Relaxed structures: Ge/Ge0.90625Sn0.09375 on Si0.25Ge0.75(001)

Each layer is strained to the substrate's lattice, and an alloy is one quasirandom cell.

A superlattice of the two layers (Ge93Sn3), relaxed in r2SCAN:
96
Lattice="7.9139 0 0 0 7.9139 0 0 0 34.613" pbc="T T T"
Ge 3.964 0.006 0.668
Ge 3.968 3.954 0.677
Ge 7.903 3.965 0.701
Ge 7.907 7.908 0.691
Ge 5.929 0.002 2.118
Ge 1.984 3.962 2.108
Ge 5.929 3.957 2.128
Ge 1.984 7.912 2.105
Ge 1.981 1.979 3.536
Ge 1.985 5.937 3.542
Ge 5.929 5.939 3.549
Ge 5.933 1.977 3.55
Ge 0.003 1.979 4.971
Ge 3.954 1.979 4.976
Ge 0.002 5.937 4.969
Ge 3.956 5.937 4.981
Ge 0.003 0.001 6.402
Ge 3.956 0.002 6.407
Ge 0.002 3.958 6.401
Ge 3.957 3.957 6.407
Ge 1.978 0.001 7.834
Ge 5.938 0.001 7.833
Ge 1.978 3.957 7.834
Ge 5.938 3.957 7.833
Ge 1.979 1.978 9.263
Ge 5.938 1.979 9.265
Ge 1.979 5.937 9.263
Ge 5.938 5.936 9.264
Ge 0.003 1.977 10.695
Ge 3.957 1.977 10.694
Ge 0.003 5.937 10.694
Ge 3.957 5.937 10.693
Ge 0.004 -0.001 12.126
Ge 3.957 0 12.126
Ge 0.005 3.957 12.121
Ge 3.955 3.957 12.121
Ge 5.938 3.957 13.542
Ge 1.98 -0.001 13.561
Ge 1.98 3.956 13.557
Ge 5.938 7.912 13.553
Ge 1.979 1.979 14.992
Ge 5.938 1.984 14.972
Ge 1.978 5.933 14.991
Ge 5.939 5.929 14.976
Ge 3.969 1.982 16.41
Ge 7.904 1.983 16.414
Ge 3.966 5.928 16.409
Ge 7.908 5.929 16.418
Ge 7.895 0.001 17.837
Ge 3.964 3.956 17.849
Ge 3.976 7.911 17.827
Ge 7.908 3.953 17.858
Ge 1.984 0.005 19.22
Ge 1.984 3.95 19.275
Ge 5.931 3.959 19.3
Ge 5.93 7.907 19.296
Ge 1.992 1.948 20.679
Ge 5.922 1.974 20.729
Ge 5.933 5.934 20.746
Ge 1.978 5.963 20.655
Ge 0.023 1.953 22.108
Ge 0.045 5.953 22.129
Ge 3.908 5.955 22.132
Ge 3.934 1.955 22.163
Ge 0.105 3.939 23.496
Ge 3.842 3.97 23.537
Ge 0.024 0.009 23.586
Ge 3.935 7.896 23.627
Sn 5.949 4.015 24.994
Ge 5.957 7.869 25.003
Ge 1.959 0.018 25.086
Ge 1.953 3.93 25.072
Ge 1.898 5.93 26.474
Ge 1.97 1.976 26.583
Ge 6.035 6.03 26.553
Sn 5.92 1.9 26.675
Ge 0.032 5.957 28.039
Sn 3.944 5.951 28.043
Ge 0.103 1.964 28.144
Ge 3.833 1.959 28.164
Ge 0.021 3.981 29.513
Ge 3.908 0.055 29.644
Ge 3.934 3.897 29.605
Ge 0.049 7.894 29.551
Ge 5.957 0.018 30.972
Ge 5.956 3.939 30.97
Ge 1.956 3.97 31.016
Ge 1.955 7.904 31.068
Ge 5.965 1.979 32.43
Ge 5.937 5.935 32.394
Ge 1.95 1.992 32.454
Ge 1.973 5.924 32.471
Ge 3.963 1.985 33.843
Ge 7.908 1.985 33.898
Ge 3.974 5.932 33.86
Ge 7.893 5.931 33.869
